Relaxed surfaces of HfBr2F2 (P4/mmm)

Miller indices refer to the conventional cell with roughly a = 4.2 Å, c = 9.1 Å. A slab's termination, or an adsorbate's site, needn't be the most stable one. Unless it was free, the lattice is the bulk crystal's, which may come from another functional.

A (001) slab (4 Br, 4 F and 2 Hf atoms), relaxed in r2SCAN+rVV10:
10
Lattice="4.1263 0 0 0 4.1263 0 0 0 28.8784" pbc="T T F"
Br 0 0 7.543
Hf 0 0 10.04
F 2.063 0 10.041
F 0 2.063 10.041
Br 0 0 12.539
Br 0 0 16.339
Hf 0 0 18.838
F 2.063 0 18.837
F 0 2.063 18.837
Br 0 0 21.336

A (001) slab (6 Br, 6 F and 3 Hf atoms), relaxed in r2SCAN+rVV10 with the first 5 atoms held:
15
Lattice="4.1263 0 0 0 4.1263 0 0 0 37.7567" pbc="T T F"
Br 0 0 16.378
Hf 0 0 18.878
F 2.063 0 18.878
F 0 2.063 18.878
Br 0 0 21.378
Br 0 0 7.543
Hf 0 0 10.04
F 2.063 0 10.041
F 0 2.063 10.041
Br 0 0 12.539
Br 0 0 25.218
Hf 0 0 27.716
F 2.063 0 27.716
F 0 2.063 27.716
Br 0 0 30.214
